Relaxed structures from a DFT study of these cases:
- (1-ethyl-1,4-cyclohexadiene)(ethylbenzene)ruthenium adsorbed on a full inhibitor layer of acetic acid (bound by AcOH + NH2* → C2H3O2* + NH3; 4.3 per nm²) on amorphous Si3N4 with 4.3 NH2 and 4.3 NH per nm²
- the reaction [C2H3O2]* + Ru(PhEt)(Et-chd) → [C2H3O2]Ru(PhEt)* + Et-chd (Ru(PhEt)(Et-chd) = (1-ethyl-1,4-cyclohexadiene)(ethylbenzene)ruthenium) at a full inhibitor layer of acetic acid (bound by AcOH + NH2* → C2H3O2* + NH3; 4.3 per nm²) on amorphous Si3N4 with 4.3 NH2 and 4.3 NH per nm²
- the reaction Ru(PhEt)(Et-chd) → Ru(PhEt)* + Et-chd (Ru(PhEt)(Et-chd) = (1-ethyl-1,4-cyclohexadiene)(ethylbenzene)ruthenium) at a full inhibitor layer of acetic acid (bound by AcOH + NH2* → C2H3O2* + NH3; 4.3 per nm²) on amorphous Si3N4 with 4.3 NH2 and 4.3 NH per nm²
- the reaction N-H* + Ru(PhEt)(Et-chd) → N-Ru(Et-chd)(PhEt·H)* (Ru(PhEt)(Et-chd) = (1-ethyl-1,4-cyclohexadiene)(ethylbenzene)ruthenium) at a full inhibitor layer of acetic acid (bound by AcOH + NH2* → C2H3O2* + NH3; 4.3 per nm²) on amorphous Si3N4 with 4.3 NH2 and 4.3 NH per nm²
- (1-ethyl-1,4-cyclohexadiene)(ethylbenzene)ruthenium adsorbed on a full inhibitor layer of acetic acid (bound by AcOH + NH2* → C2H3O2* + NH3; 4.3 per nm²), less one molecule per cell, on amorphous Si3N4 with 4.3 NH2 and 4.3 NH per nm²
- the reaction Ru(PhEt)(Et-chd) → Ru(PhEt)* + Et-chd (Ru(PhEt)(Et-chd) = (1-ethyl-1,4-cyclohexadiene)(ethylbenzene)ruthenium) at a full inhibitor layer of acetic acid (bound by AcOH + NH2* → C2H3O2* + NH3; 4.3 per nm²), less one molecule per cell, on amorphous Si3N4 with 4.3 NH2 and 4.3 NH per nm²
- the reaction N-H* + Ru(PhEt)(Et-chd) → N-Ru(Et-chd)(PhEt·H)* (Ru(PhEt)(Et-chd) = (1-ethyl-1,4-cyclohexadiene)(ethylbenzene)ruthenium) at a full inhibitor layer of acetic acid (bound by AcOH + NH2* → C2H3O2* + NH3; 4.3 per nm²), less one molecule per cell, on amorphous Si3N4 with 4.3 NH2 and 4.3 NH per nm²

They can include metastable forms and reference structures, such as a clean host or a free molecule. Learned potentials proposed many of the starting structures, and made any amorphous part.

A slab (C26H55N41O10RuSi31), relaxed in r2SCAN+rVV10 with the first 39 atoms held:
164
Lattice="10.7284 0 0 0.5929 10.8538 0 0 0 30" pbc="T T F"
H 2.188 4.547 6
H 5.754 2.33 6.18
H 10.494 4.261 6.169
H 3.997 7.335 6.398
H 6.981 8.052 6.417
H 3.483 2.948 6.589
H 6.258 10.457 6.727
H 5.228 4.859 6.786
Si 1.007 4.577 6.898
H 1.956 8.568 7.009
H 10.335 1.802 7.178
N 3.734 6.919 7.282
Si 5.192 1.868 7.478
N 3.711 2.662 7.536
N 8.811 6.255 7.483
H 2.967 10.382 7.474
N 5.474 0.144 7.553
H 8.732 0.884 7.606
H 11.187 8.916 7.608
N 0.959 6.191 7.706
Si 7.428 7.49 7.714
N 8.138 0.096 7.828
Si 4.791 5.75 7.882
Si 2.231 7.385 7.867
N 10.335 8.554 8.019
N 1.193 3.546 8.275
Si 10.277 6.88 8.401
N 3.258 10.443 8.433
Si 10.619 2.415 8.501
N 6.178 6.616 8.522
Si 6.697 0.455 8.707
N 6.376 2.136 8.839
Si 2.889 3.427 8.774
Si 9.291 9.658 8.783
Si 8.696 4.95 8.914
N 7.897 8.588 8.904
N 9.094 3.269 8.985
N 3.942 4.813 9.137
N 2.371 7.853 9.543
Si 2.263 0.794 9.617
N 0.54 1.146 9.575
Si 3.482 9.259 9.633
Si 7.49 3.038 9.839
N 9.798 5.96 9.791
N 7.271 4.746 9.885
N 3.083 2.264 9.99
N 4.976 8.628 10.006
Si 6.63 8.922 10.027
Si 6.418 6.203 10.214
N 7.106 10.53 10.34
N 9.646 10.514 10.309
Si 3.934 5.088 10.832
N 3.417 10.557 10.806
Si 10.519 0.26 10.9
Si 1.971 7.065 11.102
N 7.03 7.598 11.088
N 5.01 6.289 11.24
N 2.302 5.334 11.276
N 7.766 2.499 11.478
Si 10.03 5.745 11.458
Si 8.428 10.293 11.504
Si 3.669 2.458 11.605
N 4.666 3.797 11.639
Si 4.713 7.945 11.633
N 0.962 9.681 11.616
N 0.388 7.045 11.747
N 10.507 4.101 11.825
N 3.039 7.997 12.138
N 4.745 1.262 12.163
N 10.466 1.355 12.287
Si 9.417 2.754 12.274
Si 1.439 4.237 12.334
N 8.98 8.83 12.348
Si 4.374 10.712 12.257
Si 10.653 8.556 12.43
Si 6.443 1.706 12.505
N 2.219 2.704 12.549
N 8.725 6.016 12.527
Si 7.938 7.496 12.506
H 4.904 4.107 12.58
N 5.236 9.284 12.613
Si 2.144 9.364 12.84
N 7.312 0.298 12.852
Si 1.277 1.398 13.196
H 8.52 5.358 13.271
N 2.926 10.849 13.296
H 5.87 9.278 13.398
H 7.681 0.128 13.778
O 9.045 3.175 13.836
O 6.26 2.666 13.874
O 1.312 4.961 13.864
O 7.017 7.659 13.886
N 0.875 8.794 13.877
O 3.525 5.131 14.185
C 2.389 5.308 14.58
H 0.971 8.109 14.612
O 0.843 1.84 14.725
O 6.956 5.607 14.803
C 6.552 6.742 14.768
O 5.41 0.943 15.047
C 5.685 2.121 14.977
H 4.639 7.585 15.023
C 8.938 2.596 15.051
O 8.643 1.438 15.217
H 9.646 9.583 15.528
C 5.5 7.33 15.647
H 4.77 3.898 15.664
H 9.729 7.066 15.717
H 3.273 0.61 15.825
C 1.634 1.938 15.835
C 2.069 5.953 15.894
H 2.436 6.983 15.886
H 8.618 4.478 15.953
H 2.306 10.657 15.963
C 5.43 3.119 16.053
C 9.211 3.582 16.135
H 10.268 3.858 16.086
H 1.006 5.941 16.121
H 5.872 8.252 16.098
C 2.282 0.672 16.283
H 6.36 3.62 16.323
C 9.063 9.073 16.287
O 1.745 2.997 16.396
H 5.202 6.617 16.41
C 9.15 7.655 16.42
H 2.607 5.421 16.678
H 4.983 2.627 16.912
H 7.607 0.048 17.019
H 8.992 3.147 17.108
C 8.234 9.825 17.145
H 2.4 0.697 17.363
C 8.403 7.024 17.438
H 10.402 0.735 17.545
H 1.513 9.417 17.498
H 8.463 5.951 17.573
H 5.34 10.677 17.572
C 7.559 9.217 18.231
C 7.649 7.793 18.352
Ru 9.697 8.612 18.386
C 1.049 9.175 18.448
H 4.778 9.231 18.42
C 10.267 0.712 18.633
H 1.935 7.214 18.57
C 5.276 10.196 18.551
H 9.242 1.056 18.818
H 0.438 2.68 18.912
C 6.676 10.02 19.14
C 11.01 10.155 19.134
H 1.543 1.34 19.215
H 7.145 7.299 19.176
C 1.52 7.971 19.238
H 4.647 10.811 19.198
H 6.539 0.147 19.301
C 0.508 1.672 19.326
C 10.91 7.518 19.783
H 10.699 6.461 19.905
H 2.283 8.19 20.007
H 6.619 9.532 20.117
H 0.298 1.727 20.397
C 10.151 8.493 20.481
C 10.752 9.874 20.604
H 10.011 10.579 20.99
H 9.342 8.192 21.138
H 0.914 9.943 21.254

A slab (C26H55N41O10RuSi31), relaxed in r2SCAN+rVV10 with the first 39 atoms held:
164
Lattice="10.7284 0 0 0.5929 10.8538 0 0 0 30" pbc="T T F"
H 2.188 4.547 6
H 5.754 2.33 6.18
H 10.494 4.261 6.169
H 3.997 7.335 6.398
H 6.981 8.052 6.417
H 3.483 2.948 6.589
H 6.258 10.457 6.727
H 5.228 4.859 6.786
Si 1.007 4.577 6.898
H 1.956 8.568 7.009
H 10.335 1.802 7.178
N 3.734 6.919 7.282
Si 5.192 1.868 7.478
N 3.711 2.662 7.536
N 8.811 6.255 7.483
H 2.967 10.382 7.474
N 5.474 0.144 7.553
H 8.732 0.884 7.606
H 11.187 8.916 7.608
N 0.959 6.191 7.706
Si 7.428 7.49 7.714
N 8.138 0.096 7.828
Si 4.791 5.75 7.882
Si 2.231 7.385 7.867
N 10.335 8.554 8.019
N 1.193 3.546 8.275
Si 10.277 6.88 8.401
N 3.258 10.443 8.433
Si 10.619 2.415 8.501
N 6.178 6.616 8.522
Si 6.697 0.455 8.707
N 6.376 2.136 8.839
Si 2.889 3.427 8.774
Si 9.291 9.658 8.783
Si 8.696 4.95 8.914
N 7.897 8.588 8.904
N 9.094 3.269 8.985
N 3.942 4.813 9.137
N 2.371 7.853 9.543
Si 2.262 0.794 9.617
N 0.54 1.146 9.575
Si 3.482 9.259 9.633
Si 7.49 3.038 9.839
N 9.797 5.961 9.792
N 7.271 4.746 9.885
N 3.081 2.264 9.99
N 4.976 8.627 10.001
Si 6.629 8.923 10.026
Si 6.418 6.203 10.214
N 7.106 10.531 10.339
N 9.647 10.519 10.308
Si 3.934 5.086 10.832
N 3.417 10.556 10.806
Si 10.52 0.262 10.9
Si 1.974 7.064 11.103
N 7.025 7.601 11.093
N 5.01 6.288 11.24
N 2.302 5.332 11.278
N 7.766 2.497 11.477
Si 10.031 5.746 11.458
Si 8.428 10.296 11.503
Si 3.665 2.457 11.605
N 4.665 3.795 11.638
Si 4.719 7.945 11.631
N 0.964 9.683 11.615
N 0.391 7.044 11.748
N 10.508 4.102 11.825
N 3.043 7.997 12.136
N 4.745 1.26 12.155
N 10.465 1.354 12.289
Si 9.417 2.755 12.272
Si 1.439 4.235 12.337
N 8.986 8.833 12.34
Si 4.374 10.712 12.257
Si 10.657 8.557 12.427
Si 6.438 1.706 12.502
N 8.723 6.017 12.524
Si 7.945 7.502 12.505
N 2.216 2.699 12.553
H 4.901 4.104 12.579
N 5.232 9.283 12.616
Si 2.149 9.363 12.837
N 7.299 0.292 12.854
Si 1.277 1.393 13.202
H 8.534 5.37 13.281
N 2.929 10.847 13.298
H 5.911 9.298 13.36
H 7.7 0.15 13.773
O 9.043 3.176 13.832
O 6.251 2.675 13.865
O 1.316 4.946 13.873
O 7.034 7.686 13.886
N 0.881 8.791 13.875
O 3.531 5.097 14.181
C 2.401 5.268 14.59
H 0.986 8.088 14.592
O 0.841 1.8 14.741
C 6.525 6.774 14.747
O 6.94 5.644 14.815
H 4.538 7.43 14.875
O 5.322 0.989 15.031
C 5.635 2.158 14.959
C 8.913 2.602 15.046
O 8.6 1.448 15.212
C 5.4 7.348 15.542
H 5.293 4.156 15.641
H 9.636 9.753 15.603
H 9.986 7.267 15.818
H 3.209 0.485 15.892
C 1.633 1.884 15.852
C 2.09 5.889 15.919
H 2.355 6.949 15.887
H 5.658 8.349 15.89
C 5.418 3.156 16.046
H 8.544 4.463 15.959
H 2.203 10.6 16.03
C 9.179 3.592 16.127
H 10.222 3.91 16.053
H 1.044 5.78 16.19
C 2.215 0.596 16.337
C 9.017 9.173 16.277
O 1.796 2.948 16.389
H 5.151 6.694 16.373
C 9.237 7.772 16.416
H 4.562 2.855 16.647
H 6.309 3.158 16.682
H 2.712 5.418 16.678
H 7.209 0.014 16.811
C 7.963 9.812 16.979
H 8.995 3.149 17.103
C 8.466 7.05 17.343
H 2.322 0.642 17.419
H 10.272 0.792 17.453
H 8.646 5.995 17.502
H 5.392 0.841 17.789
H 1.336 9.467 17.833
C 7.211 9.113 17.944
C 7.512 7.726 18.145
H 5.132 9.416 18.264
Ru 9.399 8.793 18.432
C 10.016 0.896 18.513
H 8.992 1.288 18.538
H 0.22 2.862 18.705
C 0.737 9.343 18.731
C 6.081 9.739 18.716
C 5.52 0.404 18.78
H 6.971 7.175 18.907
H 6.473 0.753 19.187
H 1.249 1.526 19.218
C 0.22 1.892 19.207
H 1.529 7.392 19.194
C 10.636 10.404 19.181
H 4.718 0.78 19.417
C 1.053 8.229 19.71
H 6.085 9.318 19.726
C 10.366 7.865 20.108
H 10.645 2.045 20.245
H 10.107 6.832 20.318
H 1.708 8.52 20.549
C 9.543 8.924 20.571
C 10.164 10.301 20.621
H 8.807 0.205 20.814
H 8.643 8.711 21.139
H 10.956 10.43 21.379

A slab (C26H55N41O10RuSi31), relaxed in r2SCAN+rVV10 with the first 39 atoms held:
164
Lattice="10.7284 0 0 0.5929 10.8538 0 0 0 30" pbc="T T F"
H 2.188 4.547 6
H 5.754 2.33 6.18
H 10.494 4.261 6.169
H 3.997 7.335 6.398
H 6.981 8.052 6.417
H 3.483 2.948 6.589
H 6.258 10.457 6.727
H 5.228 4.859 6.786
Si 1.007 4.577 6.898
H 1.956 8.568 7.009
H 10.335 1.802 7.178
N 3.734 6.919 7.282
Si 5.192 1.868 7.478
N 3.711 2.662 7.536
N 8.811 6.255 7.483
H 2.967 10.382 7.474
N 5.474 0.144 7.553
H 8.732 0.884 7.606
H 11.187 8.916 7.608
N 0.959 6.191 7.706
Si 7.428 7.49 7.714
N 8.138 0.096 7.828
Si 4.791 5.75 7.882
Si 2.231 7.385 7.867
N 10.335 8.554 8.019
N 1.193 3.546 8.275
Si 10.277 6.88 8.401
N 3.258 10.443 8.433
Si 10.619 2.415 8.501
N 6.178 6.616 8.522
Si 6.697 0.455 8.707
N 6.376 2.136 8.839
Si 2.889 3.427 8.774
Si 9.291 9.658 8.783
Si 8.696 4.95 8.914
N 7.897 8.588 8.904
N 9.094 3.269 8.985
N 3.942 4.813 9.137
N 2.371 7.853 9.543
Si 2.261 0.792 9.618
N 0.537 1.144 9.576
Si 3.486 9.259 9.634
Si 7.492 3.038 9.837
N 9.795 5.963 9.789
N 7.27 4.744 9.88
N 3.082 2.262 9.988
N 4.979 8.627 10.014
Si 6.634 8.919 10.033
Si 6.42 6.201 10.214
N 7.104 10.53 10.345
N 9.642 10.511 10.315
Si 3.933 5.088 10.829
N 3.42 10.557 10.808
Si 10.515 0.262 10.903
Si 1.969 7.065 11.101
N 7.043 7.59 11.087
N 5.012 6.287 11.241
N 2.299 5.332 11.269
N 7.771 2.501 11.474
Si 10.028 5.747 11.45
Si 8.421 10.299 11.515
Si 3.667 2.453 11.601
N 4.663 3.793 11.629
Si 4.71 7.94 11.64
N 0.962 9.686 11.625
N 0.386 7.046 11.745
N 10.506 4.1 11.807
N 3.037 7.992 12.14
N 4.748 1.263 12.164
N 10.461 1.357 12.29
Si 9.415 2.762 12.273
Si 1.434 4.225 12.313
Si 4.381 10.71 12.259
Si 10.651 8.558 12.431
N 8.976 8.837 12.363
Si 6.441 1.722 12.503
N 2.214 2.695 12.542
N 8.711 5.997 12.512
Si 7.943 7.491 12.508
H 4.91 4.098 12.567
N 5.247 9.28 12.61
Si 2.146 9.359 12.846
N 7.297 0.307 12.867
Si 1.279 1.389 13.195
N 2.936 10.84 13.304
H 8.694 5.453 13.37
H 5.826 9.246 13.435
H 7.74 0.203 13.773
O 6.277 2.734 13.833
O 9.072 3.181 13.843
O 1.296 4.941 13.849
O 6.989 7.599 13.873
N 0.875 8.782 13.88
O 3.506 5.134 14.135
C 2.374 5.3 14.547
H 0.977 8.07 14.588
O 0.847 1.758 14.741
C 5.685 2.277 14.971
C 6.869 6.79 14.952
O 5.307 1.134 15.089
C 9.028 2.593 15.06
H 4.808 6.548 15.136
O 8.612 1.474 15.239
O 7.68 5.938 15.222
H 4.78 4.036 15.668
C 5.605 7.052 15.694
H 5.388 8.118 15.724
H 9.648 9.472 15.673
C 1.682 1.845 15.824
H 10.447 3.973 15.814
C 2.061 5.944 15.862
H 2.527 6.931 15.901
H 3.223 10.843 15.924
C 5.552 3.339 16.006
H 0.989 6.022 16.025
C 9.511 3.514 16.131
H 6.478 3.907 16.099
O 2.151 2.902 16.152
H 8.786 4.318 16.268
H 7.566 10.694 16.264
C 1.899 0.546 16.519
C 8.999 9.081 16.45
H 1.572 10.815 16.547
H 2.501 5.336 16.653
H 5.662 6.638 16.697
C 7.813 9.781 16.79
H 5.255 2.897 16.953
H 10.3 7.431 16.984
H 9.643 2.969 17.061
C 9.375 7.951 17.194
H 4.843 9.547 17.39
H 2.297 0.718 17.515
H 5.114 0.179 17.654
H 7.589 1.838 17.732
H 9.913 0.952 17.816
C 6.916 9.303 17.8
C 5.608 10.011 18.028
C 8.529 7.504 18.251
C 7.289 8.141 18.507
Ru 8.986 9.624 18.657
C 9.665 0.495 18.77
C 7.487 1.826 18.822
H 7.084 3.967 18.945
H 8.824 6.653 18.853
H 6.451 1.543 19.04
H 1.427 10.35 18.995
H 8.779 3.533 19.21
H 6.66 7.765 19.305
C 8.424 0.799 19.395
C 7.748 3.223 19.394
C 5.116 10.016 19.47
H 4.221 10.633 19.571
C 0.607 10.708 19.62
H 4.857 9.015 19.82
H 5.887 10.413 20.134
C 10.54 9.534 20.151
H 11.019 8.573 20.303
H 0.449 0.509 20.397
H 7.587 3.24 20.474
C 9.307 9.832 20.779
C 8.327 0.438 20.867
H 7.295 0.544 21.209
H 8.825 9.101 21.419
H 8.96 1.045 21.538

A slab (C10H33N41O10Si31), relaxed in r2SCAN+rVV10 with the first 39 atoms held:
125
Lattice="10.7284 0 0 0.5929 10.8538 0 0 0 25" pbc="T T F"
H 2.188 4.547 6
H 5.754 2.33 6.18
H 10.494 4.261 6.169
H 3.997 7.335 6.398
H 6.981 8.052 6.418
H 3.483 2.948 6.589
H 6.258 10.457 6.727
H 5.228 4.859 6.786
Si 1.007 4.577 6.898
H 1.956 8.568 7.009
H 10.335 1.802 7.179
N 3.734 6.919 7.282
Si 5.192 1.868 7.478
N 3.711 2.662 7.536
N 8.811 6.255 7.483
H 2.967 10.382 7.474
N 5.474 0.144 7.553
H 8.732 0.884 7.606
H 11.187 8.916 7.608
N 0.959 6.191 7.706
Si 7.428 7.49 7.714
N 8.138 0.096 7.828
Si 4.791 5.75 7.882
Si 2.231 7.385 7.867
N 10.335 8.554 8.019
N 1.193 3.546 8.275
Si 10.277 6.88 8.401
N 3.258 10.443 8.433
Si 10.619 2.415 8.501
N 6.178 6.616 8.522
Si 6.697 0.455 8.707
N 6.376 2.136 8.839
Si 2.889 3.427 8.774
Si 9.291 9.658 8.783
Si 8.696 4.95 8.914
N 7.897 8.588 8.904
N 9.094 3.269 8.985
N 3.942 4.813 9.137
N 2.371 7.853 9.543
Si 2.262 0.793 9.617
N 0.539 1.147 9.575
Si 3.481 9.259 9.636
Si 7.491 3.038 9.842
N 9.795 5.963 9.791
N 7.271 4.747 9.884
N 3.081 2.264 9.988
N 4.976 8.627 10.002
Si 6.627 8.924 10.023
Si 6.415 6.202 10.215
N 7.103 10.53 10.34
N 9.645 10.523 10.307
Si 3.934 5.085 10.831
N 3.413 10.557 10.809
Si 10.519 0.265 10.901
Si 1.977 7.065 11.101
N 7.013 7.606 11.101
N 5.009 6.285 11.24
N 2.302 5.332 11.272
N 7.768 2.501 11.483
Si 10.034 5.746 11.454
Si 8.426 10.297 11.5
Si 3.668 2.452 11.601
N 4.664 3.792 11.637
Si 4.727 7.945 11.637
N 0.965 9.686 11.614
N 0.393 7.044 11.744
N 10.509 4.103 11.823
N 3.046 8.001 12.132
N 4.746 1.255 12.151
N 10.463 1.358 12.29
Si 9.417 2.761 12.279
Si 1.442 4.232 12.328
N 8.988 8.831 12.327
Si 4.369 10.71 12.264
Si 10.659 8.558 12.421
Si 6.436 1.705 12.504
N 2.219 2.698 12.548
N 8.717 6.009 12.515
Si 7.951 7.499 12.501
H 4.903 4.1 12.577
N 5.216 9.278 12.641
Si 2.146 9.361 12.841
N 7.284 0.28 12.858
Si 1.278 1.394 13.2
H 8.591 5.398 13.315
H 5.979 9.342 13.296
N 2.924 10.847 13.305
H 7.767 0.217 13.75
O 9.063 3.177 13.85
O 6.26 2.675 13.862
O 1.32 4.951 13.858
O 7.052 7.678 13.894
N 0.875 8.784 13.871
O 3.528 5.197 14.171
C 2.387 5.339 14.563
H 0.975 8.075 14.582
O 0.849 1.801 14.738
C 6.702 6.822 14.879
O 5.264 1.023 15.035
C 5.628 2.174 14.964
C 8.962 2.551 15.045
O 7.225 5.745 15.028
H 4.74 7.559 15.095
O 8.632 1.399 15.171
H 4.797 3.995 15.629
C 5.614 7.391 15.729
H 2.86 0.157 15.935
C 1.625 1.85 15.86
C 2.042 5.978 15.874
H 2.529 6.953 15.938
C 5.438 3.203 16.024
H 10.328 3.812 16.048
H 0.968 6.077 16.011
H 8.656 4.357 16.115
H 5.922 8.363 16.12
C 9.296 3.476 16.169
O 1.956 2.91 16.321
H 6.391 3.67 16.266
H 1.756 10.655 16.271
C 1.964 0.519 16.447
H 5.364 6.706 16.533
H 2.445 5.351 16.669
H 4.981 2.748 16.898
H 9.176 2.964 17.12
H 2.183 0.632 17.506

A slab (C10H33N41O10Si31), relaxed in r2SCAN+rVV10 with the first 39 atoms held:
125
Lattice="10.7284 0 0 0.5929 10.8538 0 0 0 25" pbc="T T F"
H 2.188 4.547 6
H 5.754 2.33 6.18
H 10.494 4.261 6.169
H 3.997 7.335 6.398
H 6.981 8.052 6.418
H 3.483 2.948 6.589
H 6.258 10.457 6.727
H 5.228 4.859 6.786
Si 1.007 4.577 6.898
H 1.956 8.568 7.009
H 10.335 1.802 7.179
N 3.734 6.919 7.282
Si 5.192 1.868 7.478
N 3.711 2.662 7.536
N 8.811 6.255 7.483
H 2.967 10.382 7.474
N 5.474 0.144 7.553
H 8.732 0.884 7.606
H 11.187 8.916 7.608
N 0.959 6.191 7.706
Si 7.428 7.49 7.714
N 8.138 0.096 7.828
Si 4.791 5.75 7.882
Si 2.231 7.385 7.867
N 10.335 8.554 8.019
N 1.193 3.546 8.275
Si 10.277 6.88 8.401
N 3.258 10.443 8.433
Si 10.619 2.415 8.501
N 6.178 6.616 8.522
Si 6.697 0.455 8.707
N 6.376 2.136 8.839
Si 2.889 3.427 8.774
Si 9.291 9.658 8.783
Si 8.696 4.95 8.914
N 7.897 8.588 8.904
N 9.094 3.269 8.985
N 3.942 4.813 9.137
N 2.371 7.853 9.543
Si 2.259 0.794 9.618
N 0.536 1.14 9.57
Si 3.485 9.26 9.635
Si 7.496 3.037 9.831
N 9.794 5.965 9.787
N 7.268 4.742 9.877
N 3.074 2.267 9.998
N 4.978 8.627 10.016
Si 6.633 8.919 10.034
Si 6.42 6.199 10.212
N 7.103 10.53 10.346
N 9.643 10.503 10.315
Si 3.933 5.09 10.829
N 3.419 10.56 10.809
Si 10.517 0.255 10.9
Si 1.968 7.07 11.106
N 7.046 7.587 11.083
N 5.012 6.287 11.238
N 2.303 5.336 11.282
Si 10.033 5.747 11.445
N 7.781 2.493 11.459
Si 8.424 10.295 11.517
Si 3.66 2.454 11.616
N 4.653 3.796 11.638
Si 4.708 7.939 11.641
N 0.964 9.678 11.62
N 10.516 4.103 11.796
N 0.386 7.045 11.752
N 3.038 7.995 12.142
N 4.744 1.268 12.188
N 10.467 1.358 12.276
Si 9.424 2.762 12.265
Si 1.435 4.228 12.318
Si 4.378 10.71 12.26
Si 10.65 8.559 12.441
N 8.974 8.831 12.368
Si 6.451 1.723 12.487
N 8.705 5.985 12.501
Si 7.943 7.483 12.501
N 2.212 2.697 12.571
H 4.915 4.101 12.572
N 5.251 9.283 12.604
N 7.304 0.31 12.863
Si 2.143 9.36 12.851
Si 1.268 1.383 13.214
N 2.935 10.84 13.311
H 8.76 5.46 13.367
H 5.809 9.243 13.442
H 7.73 0.205 13.778
O 6.317 2.782 13.785
O 9.101 3.22 13.827
O 6.937 7.546 13.843
O 1.295 4.915 13.869
N 0.873 8.796 13.878
O 3.492 5.16 14.268
C 2.336 5.257 14.63
O 0.742 1.719 14.74
H 0.944 8.161 14.657
C 5.883 2.316 14.985
C 8.964 2.639 15.05
C 7.182 7.084 15.087
O 5.591 1.161 15.166
O 8.553 1.521 15.206
H 3.145 2.519 15.29
O 8.248 6.619 15.412
H 5.138 6.7 15.495
H 3.234 0.812 15.63
H 4.947 4.051 15.742
C 1.322 1.647 15.978
C 2.807 1.75 15.986
C 5.793 3.409 16.001
H 10.388 3.86 16.007
H 6.683 4.036 15.967
H 8.778 4.522 16.036
C 1.927 5.723 15.996
H 0.93 6.162 15.993
C 5.979 7.217 15.965
H 5.711 8.273 16.049
C 9.34 3.592 16.135
H 2.666 6.414 16.397
H 1.895 4.849 16.655
O 0.632 1.538 16.951
H 3.165 1.945 16.994
H 5.659 2.986 16.993
H 6.184 6.808 16.95
H 9.193 3.13 17.106

A slab (C10H33N41O10Si31), relaxed in r2SCAN+rVV10 with the first 39 atoms held:
125
Lattice="10.7284 0 0 0.5929 10.8538 0 0 0 25" pbc="T T F"
H 2.188 4.547 6
H 5.754 2.33 6.18
H 10.494 4.261 6.169
H 3.997 7.335 6.398
H 6.981 8.052 6.418
H 3.483 2.948 6.589
H 6.258 10.457 6.727
H 5.228 4.859 6.786
Si 1.007 4.577 6.898
H 1.956 8.568 7.009
H 10.335 1.802 7.179
N 3.734 6.919 7.282
Si 5.192 1.868 7.478
N 3.711 2.662 7.536
N 8.811 6.255 7.483
H 2.967 10.382 7.474
N 5.474 0.144 7.553
H 8.732 0.884 7.606
H 11.187 8.916 7.608
N 0.959 6.191 7.706
Si 7.428 7.49 7.714
N 8.138 0.096 7.828
Si 4.791 5.75 7.882
Si 2.231 7.385 7.867
N 10.335 8.554 8.019
N 1.193 3.546 8.275
Si 10.277 6.88 8.401
N 3.258 10.443 8.433
Si 10.619 2.415 8.501
N 6.178 6.616 8.522
Si 6.697 0.455 8.707
N 6.376 2.136 8.839
Si 2.889 3.427 8.774
Si 9.291 9.658 8.783
Si 8.696 4.95 8.914
N 7.897 8.588 8.904
N 9.094 3.269 8.985
N 3.942 4.813 9.137
N 2.371 7.853 9.543
Si 2.264 0.795 9.617
N 0.543 1.146 9.57
Si 3.479 9.261 9.637
Si 7.49 3.037 9.837
N 9.794 5.966 9.788
N 7.272 4.748 9.888
N 3.082 2.267 9.996
N 4.976 8.631 9.999
Si 6.626 8.929 10.021
Si 6.414 6.203 10.215
N 7.107 10.533 10.341
N 9.651 10.521 10.299
Si 3.936 5.078 10.833
N 3.414 10.561 10.811
Si 10.524 0.26 10.895
Si 1.984 7.065 11.103
N 6.996 7.614 11.111
N 5.007 6.283 11.237
N 2.308 5.33 11.284
Si 10.038 5.745 11.449
N 7.766 2.487 11.467
Si 8.438 10.298 11.494
Si 3.664 2.449 11.616
N 4.663 3.788 11.645
Si 4.736 7.946 11.634
N 0.966 9.68 11.612
N 0.399 7.038 11.742
N 10.512 4.097 11.793
N 3.052 8.004 12.13
N 4.739 1.252 12.182
N 10.459 1.356 12.276
Si 9.415 2.757 12.261
Si 1.433 4.224 12.318
N 8.993 8.827 12.312
Si 4.358 10.707 12.274
Si 10.661 8.551 12.418
Si 6.444 1.7 12.504
N 8.732 6.021 12.516
Si 7.952 7.504 12.5
N 2.21 2.692 12.563
H 4.927 4.097 12.579
N 5.206 9.276 12.656
Si 2.142 9.357 12.843
N 7.308 0.284 12.852
Si 1.258 1.39 13.212
H 8.494 5.338 13.226
H 6.016 9.372 13.251
N 2.91 10.844 13.312
H 7.706 0.144 13.773
O 6.285 2.686 13.85
O 9.053 3.237 13.799
O 1.296 4.903 13.871
O 7.09 7.723 13.914
N 0.872 8.778 13.868
O 3.5 5.13 14.251
C 2.351 5.218 14.631
H 0.969 8.095 14.603
O 0.722 1.778 14.726
O 6.821 5.635 14.689
C 6.542 6.806 14.743
C 5.835 2.125 15.007
C 8.901 2.724 15.048
O 5.568 0.95 15.091
H 4.699 7.746 15.127
O 8.557 1.593 15.259
H 3.237 2.311 15.276
H 3.04 0.624 15.655
C 5.576 7.428 15.697
H 4.979 3.889 15.81
H 10.202 4.119 15.941
H 8.522 4.63 15.885
C 2.774 1.626 15.989
C 1.298 1.807 15.964
C 1.957 5.648 16.013
H 0.99 6.148 16.018
C 5.697 3.121 16.109
C 9.176 3.777 16.071
H 6.008 8.322 16.148
H 6.638 3.639 16.262
H 2.729 6.28 16.444
H 5.282 6.704 16.451
H 1.859 4.752 16.634
O 0.615 2.002 16.931
H 3.151 1.802 16.991
H 5.385 2.616 17.018
H 9.048 3.377 17.071
